Relaxed structures: SnO on BiITe

In the stack, the two sheets are strained by up to about 3% to share a cell.

The stack (Bi13I13O30Sn30Te13), relaxed in r2SCAN+rVV10:
99
Lattice="11.4005 0 0 -3.9388 18.6646 0 0 0 24.0499" pbc="T T F"
I 6.536 0.956 6.991
I 10.615 2.388 6.997
I 3.295 3.828 6.993
I 7.374 5.258 6.995
I 0.056 6.695 6.997
I 4.136 8.131 6.995
I 8.219 9.566 6.996
I 0.902 11.006 6.994
I 4.985 12.439 6.993
I -2.333 13.877 6.995
I 1.751 15.316 6.989
I 5.835 16.747 6.994
I -1.486 18.187 6.992
Bi 0.001 -0.001 9.077
Bi 4.085 1.435 9.075
Bi 8.165 2.871 9.082
Bi 0.847 4.306 9.079
Bi 4.93 5.741 9.082
Bi 9.009 7.178 9.08
Bi 1.692 8.613 9.076
Bi 5.775 10.049 9.079
Bi -1.545 11.484 9.071
Bi 2.539 12.921 9.072
Bi 6.618 14.356 9.075
Bi -0.699 15.791 9.067
Bi 3.382 17.228 9.075
Te 8.95 0.478 10.804
Te 1.637 1.915 10.796
Te 5.712 3.355 10.807
Te 9.792 4.784 10.805
Te 2.471 6.227 10.8
Te 6.551 7.659 10.807
Te -0.771 9.09 10.792
Te 3.312 10.539 10.796
Te 7.396 11.96 10.796
Te 0.08 13.405 10.78
Te 4.163 14.843 10.798
Te -3.15 16.265 10.788
Te 0.933 17.716 10.792
Sn 0.289 2.037 14.69
Sn 4.097 2.034 14.684
Sn 7.897 2.039 14.684
Sn 0.271 5.77 14.685
Sn 4.076 5.768 14.686
Sn 7.869 5.768 14.684
Sn 0.25 9.505 14.694
Sn 4.047 9.496 14.691
Sn 7.844 9.502 14.684
Sn 0.216 13.233 14.704
Sn 4.014 13.229 14.688
Sn 7.818 13.242 14.691
Sn 0.18 16.962 14.694
Sn 3.986 16.969 14.684
Sn 7.782 16.975 14.697
O 2.194 2.036 15.845
O 5.994 2.036 15.846
O 2.169 5.769 15.844
O 9.768 5.769 15.846
O -1.659 9.502 15.846
O 5.944 9.501 15.849
O 5.913 13.234 15.847
O 2.084 16.967 15.846
O 0.308 0.174 15.891
O 4.11 0.169 15.882
O 7.909 0.171 15.88
O 9.792 2.036 15.852
O 0.281 3.905 15.883
O 4.082 3.901 15.881
O 7.882 3.904 15.884
O 5.97 5.769 15.85
O 0.254 7.636 15.883
O 4.055 7.633 15.887
O 7.854 7.637 15.88
O 2.144 9.501 15.853
O 0.227 11.368 15.894
O 4.027 11.366 15.884
O 7.826 11.371 15.879
O -1.689 13.235 15.855
O 2.116 13.234 15.854
O 0.198 15.101 15.894
O 3.999 15.101 15.878
O 7.798 15.105 15.888
O -1.718 16.968 15.855
O 5.881 16.968 15.851
Sn 2.211 0.175 17.049
Sn 6.011 0.173 17.045
Sn 9.808 0.174 17.049
Sn 2.183 3.905 17.045
Sn 5.983 3.905 17.046
Sn 9.782 3.907 17.047
Sn 2.156 7.636 17.048
Sn 5.957 7.637 17.048
Sn 9.754 7.637 17.045
Sn -1.675 11.369 17.049
Sn 5.929 11.371 17.046
Sn 2.103 15.106 17.049
Sn 5.898 15.104 17.047
Sn 2.131 11.37 17.052
Sn -1.702 15.105 17.053
